Relaxed structures from a DFT study of the reaction OH* + CF3COOH → O2CCF3* + H2O (surface group's replacement) on hydroxylated anatase TiO2(001), with 4.7 terminal OH per nm²

They can include metastable forms and reference structures, such as a clean host or a free molecule. Learned potentials proposed many of the starting structures, and made any amorphous part.

A slab (C2F3H13O80Ti36), relaxed in r2SCAN+rVV10 with the first 63 atoms held:
134
Lattice="11.3252 0 0 0 11.3252 0 0 0 27.5" pbc="T T F"
H 8.209 0.358 6
H 1.219 0.565 6.51
H 5.074 3.08 6.616
O 7.602 0.597 6.709
H 11.316 2.146 6.725
O 0.296 0.587 6.818
O 3.492 0.589 6.821
H 3.692 1.567 6.768
H 7.426 2.144 6.76
O 11.254 3.138 6.788
O 4.137 3.077 6.883
O 7.269 3.125 6.881
O 0.017 5.879 7.621
O 3.733 5.895 7.627
O 7.56 5.909 7.598
O 11.28 9.149 7.622
O 3.805 9.166 7.598
O 7.571 9.197 7.658
Ti 11.31 4.165 8.206
Ti 3.755 10.856 8.22
Ti 7.536 10.867 8.233
Ti 3.772 4.221 8.28
Ti 7.527 4.213 8.252
Ti 11.322 10.812 8.269
Ti -0.001 7.499 8.414
Ti 3.772 7.538 8.405
Ti 7.549 7.511 8.417
O 5.666 11.151 8.643
O 1.909 3.917 8.657
O 9.411 4.004 8.693
O 9.453 11.131 8.65
O 5.644 4.198 8.778
O 5.663 7.532 8.775
O 9.434 7.519 8.785
O 1.884 7.566 8.78
O 1.871 10.9 8.752
O 3.765 3.738 10.233
O 7.541 3.722 10.218
O 11.323 3.737 10.187
O 7.551 11.246 10.197
O 11.315 11.25 10.237
O 3.781 11.277 10.204
O 3.774 7.502 10.328
O 7.546 7.479 10.333
O 11.324 7.494 10.337
Ti 1.874 3.714 10.639
Ti 9.431 3.734 10.633
Ti 5.655 11.305 10.639
Ti 9.438 11.298 10.65
Ti 5.659 3.75 10.664
Ti 1.887 7.501 10.727
Ti 5.658 7.518 10.728
Ti 9.437 7.509 10.728
Ti 1.89 11.271 10.658
O 1.876 1.839 11.058
O 5.665 1.846 11.059
O 9.434 1.844 11.06
O 1.883 5.615 11.093
O 5.657 5.631 11.125
O 9.435 5.617 11.103
O 1.894 9.389 11.119
O 5.66 9.404 11.093
O 9.427 9.398 11.096
O 5.651 11.289 12.613
O 9.427 11.293 12.635
O 1.867 3.719 12.672
O 5.659 3.726 12.696
O 9.444 3.725 12.678
O 1.896 7.503 12.689
O 5.659 7.523 12.688
O 9.432 7.511 12.683
O 1.884 11.292 12.651
Ti 1.888 9.409 13.037
Ti 5.659 9.413 13.029
Ti 9.428 9.415 13.027
Ti 1.873 1.85 13.11
Ti 5.646 1.837 13.087
Ti 9.416 1.864 13.092
Ti 1.895 5.595 13.11
Ti 5.674 5.599 13.12
Ti 9.439 5.602 13.114
O 3.773 9.422 13.432
O 7.544 9.404 13.426
O 11.321 9.399 13.42
O 3.757 1.837 13.536
O 7.542 1.821 13.507
O 11.304 1.801 13.545
O 0.01 5.62 13.539
O 3.776 5.617 13.542
O 7.557 5.608 13.558
O 5.661 1.493 14.998
O 1.881 9.437 14.984
O 5.657 9.441 14.985
O 9.438 9.415 14.976
O 1.868 1.669 15.077
O 9.399 1.699 15.074
O 1.896 5.865 15.078
O 5.659 5.896 15.062
O 9.462 5.885 15.058
Ti 7.545 9.398 15.35
Ti 11.32 9.408 15.332
Ti 3.772 9.438 15.351
Ti 3.77 1.416 15.513
Ti 7.536 1.393 15.488
Ti 11.301 1.417 15.51
Ti 0.001 6.082 15.504
Ti 3.792 6.109 15.503
Ti 7.561 6.072 15.543
O 0.027 7.767 16.116
O 3.75 7.783 16.121
O 7.553 7.784 16.146
O 7.572 11.055 16.128
O 11.309 11.068 16.108
O 3.74 11.061 16.159
O 3.975 2.486 16.916
O 7.26 2.488 16.942
H 4.009 3.49 16.905
O 7.592 5.038 16.95
O 11.319 4.966 16.943
O 11.226 2.42 17.025
H 11.085 3.411 16.974
H 7.543 4.046 17.031
O 3.861 5.028 16.964
H 6.377 2.42 17.34
H 0.711 4.89 17.607
H 3.269 5.06 17.74
H 0.776 2.18 18.214
O 1.979 4.205 18.693
O 1.503 2.015 18.929
C 2.206 3.077 19.11
F 4.417 3.683 19.693
F 3.893 1.597 19.945
C 3.433 2.841 20.02
F 3.076 3.087 21.29

A slab (C2F3H13O80Ti36), relaxed in r2SCAN+rVV10 with the first 63 atoms held:
134
Lattice="11.3252 0 0 0 11.3252 0 0 0 27.5" pbc="T T F"
H 8.209 0.358 6
H 1.219 0.565 6.51
H 5.074 3.08 6.616
O 7.602 0.597 6.709
H 11.316 2.146 6.725
O 0.296 0.587 6.818
O 3.492 0.589 6.821
H 3.692 1.567 6.768
H 7.426 2.144 6.76
O 11.254 3.138 6.788
O 4.137 3.077 6.883
O 7.269 3.125 6.881
O 0.017 5.879 7.621
O 3.733 5.895 7.627
O 7.56 5.909 7.598
O 11.28 9.149 7.622
O 3.805 9.166 7.598
O 7.571 9.197 7.658
Ti 11.31 4.165 8.206
Ti 3.755 10.856 8.22
Ti 7.536 10.867 8.233
Ti 3.772 4.221 8.28
Ti 7.527 4.213 8.252
Ti 11.322 10.812 8.269
Ti -0.001 7.499 8.414
Ti 3.772 7.538 8.405
Ti 7.549 7.511 8.417
O 5.666 11.151 8.643
O 1.909 3.917 8.657
O 9.411 4.004 8.693
O 9.453 11.131 8.65
O 5.644 4.198 8.778
O 5.663 7.532 8.775
O 9.434 7.519 8.785
O 1.884 7.566 8.78
O 1.871 10.9 8.752
O 3.765 3.738 10.233
O 7.541 3.722 10.218
O 11.323 3.737 10.187
O 7.551 11.246 10.197
O 11.315 11.25 10.237
O 3.781 11.277 10.204
O 3.774 7.502 10.328
O 7.546 7.479 10.333
O 11.324 7.494 10.337
Ti 1.874 3.714 10.639
Ti 9.431 3.734 10.633
Ti 5.655 11.305 10.639
Ti 9.438 11.298 10.65
Ti 5.659 3.75 10.664
Ti 1.887 7.501 10.727
Ti 5.658 7.518 10.728
Ti 9.437 7.509 10.728
Ti 1.89 11.271 10.658
O 1.876 1.839 11.058
O 5.665 1.846 11.059
O 9.434 1.844 11.06
O 1.883 5.615 11.093
O 5.657 5.631 11.125
O 9.435 5.617 11.103
O 1.894 9.389 11.119
O 5.66 9.404 11.093
O 9.427 9.398 11.096
O 5.658 11.285 12.606
O 9.433 11.298 12.641
O 1.875 3.719 12.671
O 5.649 3.726 12.695
O 9.444 3.731 12.681
O 1.892 7.497 12.696
O 5.655 7.517 12.697
O 9.421 7.521 12.664
O 1.88 11.29 12.65
Ti 1.884 9.405 13.041
Ti 5.657 9.411 13.032
Ti 9.426 9.423 13.029
Ti 1.881 1.843 13.112
Ti 5.655 1.83 13.081
Ti 9.434 1.874 13.1
Ti 1.888 5.585 13.112
Ti 5.659 5.592 13.127
Ti 9.427 5.619 13.098
O 3.771 9.428 13.433
O 7.542 9.412 13.432
O 11.317 9.397 13.425
O 3.769 1.836 13.524
O 7.554 1.829 13.51
O 0.003 5.62 13.529
O 11.313 1.818 13.554
O 3.766 5.624 13.567
O 7.54 5.599 13.551
O 5.672 1.425 14.971
O 9.442 6.069 14.981
O 1.88 9.428 14.984
O 5.654 9.436 14.986
O 9.434 9.391 14.98
O 1.89 1.639 15.065
O 9.411 1.722 15.093
O 1.866 5.78 15.113
O 5.662 5.818 15.103
Ti 11.317 9.407 15.341
Ti 3.769 9.417 15.353
Ti 7.543 9.4 15.356
Ti 3.787 1.387 15.496
Ti 7.543 1.394 15.478
Ti 11.318 1.429 15.53
Ti 3.779 6.061 15.538
Ti 7.565 6.082 15.521
Ti 11.317 6.089 15.479
O 3.743 7.747 16.105
O 0.035 7.766 16.124
O 7.59 11.055 16.13
O 11.302 11.068 16.109
O 7.514 7.777 16.153
O 3.743 11.035 16.163
O 4.054 2.476 16.87
O 7.193 2.53 16.886
H 4.025 3.482 16.886
O 10.931 4.94 16.86
O 7.861 5.006 16.901
O 0.044 2.415 17.04
H 7.624 4.036 16.975
O 3.809 4.997 17.004
H 11.289 3.414 17.052
H 9.992 4.965 17.128
H 6.281 2.492 17.225
H 3.179 4.918 17.755
H 0.948 1.979 18.277
O 2.139 3.939 18.756
O 1.694 1.742 18.917
C 2.411 2.81 19.11
F 4.177 1.302 19.708
F 4.632 3.419 19.653
C 3.685 2.518 19.934
F 3.39 2.617 21.24

A slab (C2F3H13O80Ti36), relaxed in r2SCAN+rVV10 with the first 63 atoms held:
134
Lattice="11.3252 0 0 0 11.3252 0 0 0 27.5" pbc="T T F"
H 8.209 0.358 6
H 1.219 0.565 6.51
H 5.074 3.08 6.616
O 7.602 0.597 6.709
H 11.316 2.146 6.725
O 0.296 0.587 6.818
O 3.492 0.589 6.821
H 3.692 1.567 6.768
H 7.426 2.144 6.76
O 11.254 3.138 6.787
O 4.137 3.077 6.883
O 7.269 3.125 6.881
O 0.017 5.879 7.621
O 3.733 5.895 7.627
O 7.56 5.909 7.598
O 11.28 9.149 7.622
O 3.805 9.166 7.598
O 7.571 9.197 7.658
Ti 11.31 4.165 8.206
Ti 3.755 10.856 8.22
Ti 7.536 10.867 8.233
Ti 3.772 4.221 8.28
Ti 7.527 4.213 8.252
Ti 11.322 10.812 8.269
Ti -0.001 7.499 8.414
Ti 3.772 7.538 8.405
Ti 7.549 7.511 8.417
O 5.666 11.151 8.643
O 1.909 3.917 8.657
O 9.411 4.004 8.693
O 9.453 11.131 8.65
O 5.644 4.198 8.778
O 5.663 7.532 8.775
O 9.434 7.519 8.785
O 1.884 7.566 8.78
O 1.871 10.9 8.752
O 3.765 3.738 10.233
O 7.541 3.722 10.218
O 11.323 3.737 10.187
O 7.551 11.246 10.197
O 11.315 11.25 10.237
O 3.781 11.277 10.204
O 3.774 7.502 10.328
O 7.546 7.479 10.333
O 11.324 7.494 10.337
Ti 1.874 3.714 10.639
Ti 9.431 3.734 10.633
Ti 5.655 11.305 10.639
Ti 9.438 11.298 10.65
Ti 5.659 3.75 10.664
Ti 1.887 7.501 10.727
Ti 5.658 7.518 10.728
Ti 9.437 7.509 10.728
Ti 1.89 11.271 10.658
O 1.876 1.839 11.058
O 5.665 1.846 11.059
O 9.434 1.844 11.06
O 1.883 5.615 11.093
O 5.657 5.631 11.125
O 9.435 5.617 11.103
O 1.894 9.389 11.119
O 5.66 9.404 11.093
O 9.427 9.398 11.096
O 5.651 11.298 12.628
O 9.432 11.283 12.615
O 1.885 3.724 12.673
O 5.662 3.728 12.692
O 9.422 3.722 12.683
O 1.874 7.513 12.667
O 5.651 7.518 12.695
O 9.434 7.504 12.693
O 1.893 11.294 12.657
Ti 1.88 9.415 13.041
Ti 5.648 9.417 13.03
Ti 9.431 9.405 13.029
Ti 5.661 1.847 13.109
Ti 9.434 1.84 13.077
Ti 1.896 1.861 13.106
Ti 1.873 5.614 13.094
Ti 5.648 5.598 13.12
Ti 9.436 5.585 13.124
O 3.766 9.417 13.432
O 7.542 9.411 13.422
O 11.317 9.406 13.432
O 0.005 1.82 13.514
O 7.552 1.824 13.511
O 3.769 5.622 13.527
O 11.312 5.595 13.544
O 3.776 1.834 13.562
O 7.535 5.637 13.574
O 9.439 1.484 14.991
O 1.883 6.056 14.982
O 1.88 9.391 14.992
O 5.656 9.428 14.974
O 9.424 9.427 14.98
O 5.696 1.61 15.061
O 1.865 1.703 15.093
O 5.625 5.792 15.114
O 9.436 5.786 15.095
Ti 7.539 9.385 15.337
Ti 3.766 9.43 15.355
Ti 11.316 9.397 15.353
Ti 0.007 1.397 15.477
Ti 7.571 1.358 15.486
Ti 7.544 6.039 15.53
Ti 0.007 6.077 15.522
Ti 3.754 6.11 15.488
Ti 3.789 1.444 15.551
O 7.527 7.731 16.105
O 3.804 7.78 16.131
O 11.275 7.772 16.148
O 7.522 11.024 16.14
O 0.017 11.056 16.121
O 3.759 11.064 16.139
O 7.836 2.451 16.925
O 11.003 2.533 16.893
H 7.788 4.017 16.912
O 0.293 5.025 16.922
O 3.38 4.999 16.899
O 3.855 2.49 16.96
H 3.712 3.48 16.998
H 0.096 4.046 16.988
O 7.539 4.983 17.004
H 10.087 2.505 17.217
H 2.458 5.037 17.214
H 7.273 2.388 17.752
H 6.464 4.833 18.166
O 5.73 4.727 18.856
O 6.309 2.544 19.031
C 5.625 3.51 19.299
F 3.319 3.835 19.767
C 4.461 3.394 20.31
F 4.291 2.137 20.695
F 4.725 4.142 21.39

A slab (C2F3H13O80Ti36), relaxed in r2SCAN+rVV10 with the first 63 atoms held:
134
Lattice="11.3252 0 0 0 11.3252 0 0 0 27.5" pbc="T T F"
H 8.209 0.358 6
H 1.219 0.565 6.51
H 5.074 3.08 6.616
O 7.602 0.597 6.709
H 11.316 2.146 6.725
O 0.296 0.587 6.818
O 3.492 0.589 6.821
H 3.692 1.567 6.768
H 7.426 2.144 6.76
O 11.254 3.138 6.788
O 4.137 3.077 6.883
O 7.269 3.125 6.881
O 0.017 5.879 7.621
O 3.733 5.895 7.627
O 7.56 5.909 7.598
O 11.28 9.149 7.622
O 3.805 9.166 7.598
O 7.571 9.197 7.658
Ti 11.31 4.165 8.206
Ti 3.755 10.856 8.22
Ti 7.536 10.867 8.233
Ti 3.772 4.221 8.28
Ti 7.527 4.213 8.252
Ti 11.322 10.812 8.269
Ti -0.001 7.499 8.414
Ti 3.772 7.538 8.405
Ti 7.549 7.511 8.417
O 9.453 11.131 8.65
O 5.666 11.151 8.643
O 1.91 3.917 8.657
O 9.411 4.004 8.693
O 5.644 4.198 8.778
O 5.663 7.532 8.775
O 9.434 7.519 8.785
O 1.884 7.566 8.78
O 1.871 10.9 8.752
O 3.765 3.738 10.233
O 7.541 3.722 10.218
O 11.323 3.737 10.187
O 7.551 11.246 10.197
O 11.315 11.25 10.237
O 3.781 11.277 10.204
O 3.774 7.502 10.328
O 7.546 7.479 10.333
O 11.324 7.494 10.337
Ti 1.874 3.714 10.639
Ti 9.431 3.734 10.633
Ti 5.655 11.305 10.639
Ti 9.438 11.298 10.65
Ti 5.659 3.75 10.664
Ti 1.887 7.501 10.727
Ti 5.658 7.518 10.728
Ti 9.437 7.51 10.728
Ti 1.89 11.271 10.658
O 1.876 1.839 11.058
O 5.665 1.846 11.06
O 9.434 1.844 11.06
O 1.883 5.615 11.093
O 5.657 5.632 11.125
O 9.435 5.617 11.103
O 1.894 9.389 11.119
O 5.66 9.404 11.093
O 9.427 9.398 11.096
O 5.652 11.294 12.627
O 9.427 11.287 12.627
O 1.88 3.72 12.67
O 5.658 3.725 12.69
O 9.43 3.721 12.681
O 1.88 7.513 12.667
O 5.656 7.516 12.695
O 9.437 7.505 12.69
O 1.89 11.292 12.655
Ti 1.881 9.414 13.039
Ti 5.658 9.415 13.03
Ti 9.431 9.409 13.03
Ti 5.659 1.847 13.099
Ti 1.878 1.862 13.099
Ti 9.42 1.852 13.088
Ti 1.88 5.615 13.094
Ti 5.665 5.598 13.124
Ti 9.439 5.593 13.129
O 3.768 9.395 13.434
O 7.543 9.384 13.423
O 11.32 9.389 13.431
O 3.763 1.815 13.546
O 7.545 1.814 13.51
O 11.323 1.798 13.521
O 0 5.589 13.542
O 3.773 5.609 13.528
O 7.542 5.611 13.575
O 5.671 1.637 15.05
O 9.427 1.619 15.037
O 1.895 6.071 14.979
O 1.883 9.436 14.995
O 5.657 9.461 14.977
O 9.428 9.452 14.978
O 1.866 1.751 15.098
O 5.626 5.817 15.101
O 9.457 5.848 15.076
Ti 3.77 9.431 15.347
Ti 7.542 9.385 15.343
Ti 11.316 9.416 15.349
Ti 0.002 1.434 15.492
Ti 7.556 1.389 15.504
Ti 3.78 1.452 15.519
Ti 0.015 6.099 15.512
Ti 3.767 6.109 15.476
Ti 7.553 6.036 15.551
O 3.804 7.791 16.118
O 7.536 7.762 16.121
O 11.295 7.8 16.145
O 3.764 11.102 16.119
O 7.531 11.055 16.12
O 11.323 11.093 16.105
O 0.303 5.036 16.9
O 3.406 4.964 16.875
O 7.565 4.989 16.949
O 3.87 2.447 17.028
O 7.612 2.419 17.016
O 11.1 2.534 16.965
H 3.776 3.445 17.05
H 0.111 4.056 16.985
H 7.573 3.996 17.054
H 2.467 4.99 17.142
H 10.245 2.463 17.413
H 7.101 2.022 17.761
H 4.03 1.634 18.371
O 6.31 0.958 18.859
O 4.06 0.924 19.093
C 5.273 0.5 19.286
F 4.892 9.51 19.346
C 5.279 10.533 20.133
F 6.496 10.268 20.593
F 4.436 10.608 21.164

A slab (C2F3H11O79Ti36), relaxed in r2SCAN+rVV10 with the first 63 atoms held:
131
Lattice="11.3252 0 0 0 11.3252 0 0 0 27.5" pbc="T T F"
H 8.209 0.358 6
H 1.219 0.565 6.51
H 5.074 3.08 6.616
O 7.602 0.597 6.709
H 11.316 2.146 6.725
O 0.296 0.587 6.818
O 3.492 0.589 6.821
H 3.692 1.567 6.768
H 7.426 2.144 6.76
O 11.254 3.138 6.788
O 4.137 3.077 6.883
O 7.269 3.125 6.881
O 0.017 5.879 7.621
O 3.733 5.895 7.627
O 7.56 5.909 7.598
O 11.28 9.149 7.622
O 3.805 9.166 7.598
O 7.571 9.197 7.658
Ti 11.31 4.165 8.206
Ti 3.755 10.856 8.22
Ti 7.536 10.867 8.233
Ti 3.772 4.221 8.28
Ti 7.527 4.213 8.252
Ti 11.322 10.812 8.269
Ti -0.001 7.499 8.414
Ti 3.772 7.538 8.405
Ti 7.549 7.511 8.417
O 5.666 11.151 8.643
O 1.909 3.917 8.657
O 9.411 4.004 8.693
O 9.453 11.131 8.65
O 5.644 4.198 8.778
O 5.663 7.532 8.775
O 9.434 7.519 8.785
O 1.884 7.566 8.78
O 1.871 10.9 8.752
O 3.765 3.738 10.233
O 7.541 3.722 10.218
O 11.323 3.737 10.187
O 7.551 11.246 10.197
O 11.315 11.25 10.237
O 3.781 11.277 10.204
O 3.774 7.502 10.328
O 7.546 7.479 10.333
O 11.324 7.494 10.337
Ti 1.874 3.714 10.639
Ti 9.431 3.734 10.633
Ti 5.655 11.305 10.639
Ti 9.438 11.298 10.65
Ti 5.659 3.75 10.664
Ti 1.887 7.501 10.727
Ti 5.658 7.518 10.728
Ti 9.437 7.509 10.728
Ti 1.89 11.271 10.658
O 1.876 1.839 11.058
O 5.665 1.846 11.059
O 9.434 1.844 11.06
O 1.883 5.615 11.093
O 5.657 5.631 11.125
O 9.435 5.617 11.103
O 1.894 9.389 11.119
O 5.66 9.404 11.093
O 9.427 9.398 11.096
O 5.646 11.302 12.625
O 9.447 11.283 12.598
O 1.884 3.731 12.673
O 5.659 3.735 12.69
O 9.43 3.729 12.681
O 1.879 7.504 12.686
O 5.661 7.524 12.696
O 9.434 7.507 12.698
O 1.883 11.295 12.655
Ti 1.879 9.413 13.039
Ti 5.652 9.42 13.026
Ti 9.44 9.405 13.026
Ti 5.664 1.849 13.106
Ti 9.436 1.831 13.069
Ti 1.89 1.859 13.106
Ti 1.877 5.605 13.118
Ti 5.655 5.6 13.117
Ti 9.442 5.579 13.125
O 3.768 9.445 13.422
O 11.32 9.423 13.43
O 7.546 9.477 13.412
O 7.55 1.858 13.497
O 11.322 1.851 13.511
O 3.781 5.654 13.535
O 3.767 1.849 13.554
O 11.311 5.632 13.571
O 7.546 5.679 13.559
O 9.438 1.338 14.942
O 5.687 1.573 15.044
O 1.883 9.353 14.986
O 5.655 9.38 14.971
O 9.432 9.418 14.976
O 1.852 1.648 15.076
O 5.658 5.712 15.117
O 9.412 5.685 15.136
O 1.904 5.851 15.061
Ti 3.768 9.412 15.338
Ti 7.544 9.415 15.318
Ti 11.319 9.378 15.354
Ti 3.776 1.419 15.528
Ti 7.568 1.356 15.467
Ti 11.309 1.362 15.464
Ti 7.559 6.017 15.523
Ti 3.78 6.06 15.514
Ti 0.005 6.024 15.57
O 7.57 7.703 15.997
O 3.782 7.73 16.092
O 11.286 7.733 16.13
O 0.038 11.018 16.137
O 3.755 11.03 16.128
O 7.504 11.004 16.16
O 7.894 2.51 16.773
O 10.899 2.531 16.814
O 3.826 2.462 16.925
H 9.942 2.581 17.012
O 0.15 5.041 17.027
H 3.826 3.451 17.053
H 0.026 4.054 17.056
O 3.705 5.027 17.052
O 7.383 5.223 17.229
H 7.31 2.852 17.509
H 2.995 5.223 17.679
C 6.65 4.858 18.227
F 5.68 7.04 18.269
O 6.453 3.713 18.581
C 6.078 6.033 19.056
F 5.049 5.647 19.803
F 7.043 6.496 19.865

A slab (C2F3H11O79Ti36), relaxed in r2SCAN+rVV10 with the first 63 atoms held:
131
Lattice="11.3252 0 0 0 11.3252 0 0 0 27.5" pbc="T T F"
H 8.209 0.358 6
H 1.219 0.565 6.51
H 5.074 3.08 6.616
O 7.602 0.597 6.709
H 11.316 2.146 6.725
O 0.296 0.587 6.818
O 3.492 0.589 6.821
H 3.692 1.567 6.768
H 7.426 2.144 6.76
O 11.254 3.138 6.788
O 4.137 3.077 6.883
O 7.269 3.125 6.881
O 0.017 5.879 7.621
O 3.733 5.895 7.627
O 7.56 5.909 7.598
O 11.28 9.149 7.622
O 3.805 9.166 7.598
O 7.571 9.197 7.658
Ti 11.31 4.165 8.206
Ti 3.755 10.856 8.22
Ti 7.536 10.867 8.233
Ti 3.772 4.221 8.28
Ti 7.527 4.213 8.252
Ti 11.322 10.812 8.269
Ti -0.001 7.499 8.414
Ti 3.772 7.538 8.405
Ti 7.549 7.511 8.417
O 5.666 11.151 8.643
O 1.909 3.917 8.657
O 9.411 4.004 8.693
O 9.453 11.131 8.65
O 5.644 4.198 8.778
O 5.663 7.532 8.775
O 9.434 7.519 8.785
O 1.884 7.566 8.78
O 1.871 10.9 8.752
O 3.765 3.738 10.233
O 7.541 3.722 10.218
O 11.323 3.737 10.187
O 7.551 11.246 10.197
O 11.315 11.25 10.237
O 3.781 11.277 10.204
O 3.774 7.502 10.328
O 7.546 7.479 10.333
O 11.324 7.494 10.337
Ti 1.874 3.714 10.639
Ti 9.431 3.734 10.633
Ti 5.655 11.305 10.639
Ti 9.438 11.298 10.65
Ti 5.659 3.75 10.664
Ti 1.887 7.501 10.727
Ti 5.658 7.518 10.728
Ti 9.437 7.509 10.728
Ti 1.89 11.271 10.658
O 1.876 1.839 11.058
O 5.665 1.846 11.059
O 9.434 1.844 11.06
O 1.883 5.615 11.093
O 5.657 5.631 11.125
O 9.435 5.617 11.103
O 1.894 9.389 11.119
O 5.66 9.404 11.093
O 9.427 9.398 11.096
O 5.637 11.303 12.63
O 9.455 11.284 12.599
O 1.884 3.725 12.671
O 5.655 3.73 12.692
O 9.429 3.72 12.682
O 1.872 7.504 12.686
O 5.661 7.525 12.69
O 9.433 7.509 12.699
O 1.891 11.295 12.658
Ti 1.879 9.411 13.04
Ti 5.652 9.419 13.025
Ti 9.441 9.403 13.026
Ti 9.442 1.83 13.068
Ti 1.889 1.864 13.098
Ti 5.661 1.856 13.103
Ti 1.871 5.609 13.125
Ti 5.644 5.609 13.122
Ti 9.436 5.578 13.123
O 3.768 9.398 13.422
O 11.322 9.408 13.43
O 7.548 9.463 13.409
O 0.012 1.838 13.521
O 7.548 1.833 13.494
O 3.77 5.628 13.547
O 7.545 5.664 13.547
O 3.769 1.825 13.554
O 11.299 5.618 13.565
O 9.445 1.359 14.946
O 1.877 5.886 15.046
O 1.886 9.402 14.989
O 5.659 9.409 14.969
O 9.433 9.47 14.975
O 5.677 1.647 15.078
O 1.877 1.716 15.111
O 9.396 5.712 15.126
O 5.671 5.819 15.077
Ti 3.771 9.4 15.338
Ti 7.547 9.429 15.318
Ti 11.32 9.4 15.355
Ti 3.769 1.429 15.525
Ti 7.575 1.369 15.457
Ti 11.316 1.387 15.483
Ti 7.544 6.045 15.509
Ti 3.759 6.073 15.533
Ti 11.318 6.045 15.564
O 7.587 7.731 16.01
O 3.784 7.782 16.124
O 11.27 7.765 16.122
O 0.051 11.049 16.144
O 3.784 11.08 16.1
O 7.488 11.029 16.158
O 7.933 2.521 16.769
O 10.886 2.534 16.84
O 3.827 2.489 17.023
H 9.927 2.587 17.031
H 3.671 4.068 17.04
O 0.079 5.06 17.009
O 3.756 5.058 16.965
H 11.318 4.072 17.068
O 7.288 5.21 17.2
H 7.275 2.863 17.433
H 4.52 2.417 17.694
C 6.486 4.818 18.125
F 5.617 7.03 18.317
O 6.213 3.656 18.381
C 5.955 5.954 19.033
F 4.915 5.563 19.752
F 6.947 6.308 19.87

A slab (C2F3H11O79Ti36), relaxed in r2SCAN+rVV10 with the first 63 atoms held:
131
Lattice="11.3252 0 0 0 11.3252 0 0 0 27.5" pbc="T T F"
H 8.209 0.358 6
H 1.219 0.565 6.51
H 5.074 3.08 6.616
O 7.602 0.597 6.709
H 11.316 2.146 6.725
O 0.296 0.587 6.818
O 3.492 0.589 6.821
H 3.692 1.567 6.768
H 7.426 2.144 6.76
O 11.254 3.138 6.788
O 4.137 3.077 6.883
O 7.269 3.125 6.881
O 0.017 5.879 7.621
O 3.733 5.895 7.627
O 7.56 5.909 7.598
O 11.28 9.149 7.622
O 3.805 9.166 7.598
O 7.571 9.197 7.658
Ti 11.31 4.165 8.206
Ti 3.755 10.856 8.22
Ti 7.536 10.867 8.233
Ti 3.772 4.221 8.28
Ti 7.527 4.213 8.252
Ti 11.322 10.812 8.269
Ti -0.001 7.499 8.414
Ti 3.772 7.538 8.405
Ti 7.549 7.511 8.417
O 5.666 11.151 8.643
O 1.909 3.917 8.657
O 9.411 4.004 8.693
O 9.453 11.131 8.65
O 5.644 4.198 8.778
O 5.663 7.532 8.775
O 9.434 7.519 8.785
O 1.884 7.566 8.78
O 1.871 10.9 8.752
O 3.765 3.738 10.233
O 7.541 3.722 10.218
O 11.323 3.737 10.187
O 7.551 11.246 10.197
O 11.315 11.25 10.237
O 3.781 11.277 10.204
O 3.774 7.502 10.328
O 7.546 7.479 10.333
O 11.324 7.494 10.337
Ti 1.874 3.714 10.639
Ti 9.431 3.734 10.633
Ti 5.655 11.305 10.639
Ti 9.438 11.298 10.65
Ti 5.659 3.75 10.664
Ti 1.887 7.501 10.727
Ti 5.658 7.518 10.728
Ti 9.437 7.509 10.728
Ti 1.89 11.271 10.658
O 1.876 1.839 11.058
O 5.665 1.846 11.059
O 9.434 1.844 11.06
O 1.883 5.615 11.093
O 5.657 5.631 11.125
O 9.435 5.617 11.103
O 1.894 9.389 11.119
O 5.66 9.404 11.093
O 9.427 9.398 11.096
O 5.622 11.292 12.605
O 9.451 11.291 12.621
O 1.879 3.734 12.673
O 5.666 3.734 12.689
O 9.421 3.733 12.682
O 1.893 7.505 12.681
O 5.668 7.52 12.702
O 9.421 7.509 12.693
O 1.884 11.291 12.652
Ti 1.886 9.413 13.038
Ti 5.649 9.416 13.028
Ti 9.432 9.411 13.025
Ti 5.635 1.831 13.091
Ti 9.425 1.847 13.091
Ti 1.876 1.857 13.1
Ti 1.89 5.608 13.111
Ti 5.669 5.586 13.117
Ti 9.442 5.588 13.124
O 3.768 9.433 13.431
O 11.321 9.413 13.422
O 7.542 9.495 13.413
O 7.538 1.842 13.49
O 11.315 1.849 13.521
O 3.751 1.872 13.535
O 11.319 5.637 13.545
O 3.804 5.649 13.554
O 7.54 5.678 13.581
O 5.643 1.419 14.976
O 9.432 1.517 15.02
O 1.905 5.889 15.035
O 1.879 9.349 14.988
O 5.657 9.425 14.976
O 9.43 9.375 14.971
O 1.854 1.609 15.057
O 9.43 5.715 15.108
O 5.675 5.644 15.185
Ti 7.543 9.425 15.321
Ti 11.318 9.372 15.337
Ti 7.519 1.373 15.449
Ti 3.769 9.395 15.353
Ti 3.765 1.38 15.514
Ti 11.314 1.373 15.487
Ti 0.014 6.041 15.532
Ti 3.793 6.035 15.527
Ti 7.553 6 15.549
O 7.511 7.694 15.977
O 3.823 7.715 16.101
O 11.299 7.736 16.119
O 11.313 11.028 16.113
O 3.721 11.001 16.158
O 7.579 11.014 16.162
O 7.449 2.624 16.664
O 3.861 2.446 16.887
O 11.228 2.484 16.95
H 3.801 3.434 17.015
H 0.13 4.044 17.016
O 0.17 5.041 16.99
O 3.499 4.984 17.015
O 7.82 5.298 17.307
H 8.023 2.952 17.405
H 2.61 5.047 17.396
H 10.531 2.407 17.617
C 8.643 4.908 18.212
O 8.961 3.752 18.445
F 9.539 7.104 18.377
C 9.174 6.049 19.113
F 10.207 5.656 19.846
F 8.187 6.437 19.936
